Relaxed point defects in BaLa8CoSi6O26 (P3)

Each is one defect in a periodic cell, named by the atoms that it adds and removes. Nearby atoms may have rearranged, and its site needn't be the most stable one. Unless it was free, the lattice is the bulk crystal's, which may come from another functional.

One interstitial Pd atom (Ba2Co2La16O52PdSi12, net moment 6 μB), relaxed in r2SCAN+U with the lattice free:
85
Lattice="-4.8605 8.4154 -0.0023 -9.7135 0.0024 7.1789 9.7074 16.8229 -0.0027" pbc="T T T"
Ba -4.854 8.386 0.039
Ba -0.024 16.826 0.037
Pd -0.009 11.208 0.112
O -1.943 2.194 0.513
O -2.041 8.896 0.513
O 3.009 10.594 0.501
O -0.976 14.114 0.51
O 2.857 17.385 0.5
O 3.883 22.455 0.506
La -3.613 4.711 1.789
La 1.078 9.089 1.835
La -2.394 11.311 1.83
La 1.283 13.219 1.833
Si 2.845 16.442 1.846
La 5.887 17.56 1.793
La 2.553 19.746 1.787
Si -1.113 2.644 1.856
O -0.958 4.263 1.908
O -6.665 7.754 1.94
Si -2.025 7.992 1.882
O -4.55 10.272 1.939
Si 3.777 11.063 1.874
O 3.872 12.69 1.944
O -3.236 13.829 1.942
Si -1.771 14.54 1.879
O 4.165 15.496 1.893
O 1.448 15.608 1.942
O 4.847 19.61 1.857
O 1.606 22.26 1.909
Si 3.079 22.952 1.853
O -3.402 7.126 1.969
O -0.661 7.099 1.954
O -1.823 16.169 1.972
O 0.355 18.716 1.966
O -0.012 11.21 2.165
O -5.656 5.656 3.08
O -2.144 9.076 3.1
O -6.86 10.457 3.083
O -0.783 14.098 3.1
O 2.782 17.515 3.074
O -1.968 18.843 3.089
Co 0.021 22.377 3.444
Co -4.904 14.02 3.457
La -4.86 8.377 3.59
La -0.017 16.836 3.594
O -3.01 4.751 4.15
O -7.485 3.416 4.151
O -8.945 8.662 4.16
O -2.518 11.726 4.224
O 1.692 13.111 4.227
O -4.065 17.181 4.229
O -8.191 6.158 4.936
O -5.099 12.41 4.914
O -3.328 14.61 4.944
O -1.284 23.422 4.915
O -6.138 15.107 4.965
O -0.326 20.757 4.972
Si -8.135 7.759 5.241
Si -7.539 14.322 5.246
Si -8.648 3.122 5.251
La -5.971 4.922 5.322
O -3.966 6.895 5.289
O -6.612 8.315 5.274
La -11.018 9.182 5.319
O -4.09 9.951 5.277
La -7.329 11.105 5.315
O -9.725 11.211 5.296
Si -3.767 11.54 5.259
La -1.014 13.257 5.341
O 0.938 15.358 5.274
Si -3.263 16.201 5.267
O -1.745 16.773 5.292
La -6.14 17.729 5.341
O 0.862 18.334 5.29
La -2.597 19.454 5.34
Si -2.703 22.704 5.256
O -4.876 19.626 5.791
O -8.075 3.7 6.689
O -8.909 7.961 6.684
O -3.202 12.091 6.701
O -7.323 13.531 6.679
O -4.028 16.423 6.709
O -2.518 21.949 6.706
La -9.73 5.581 7.07
La -4.86 14.031 7.066
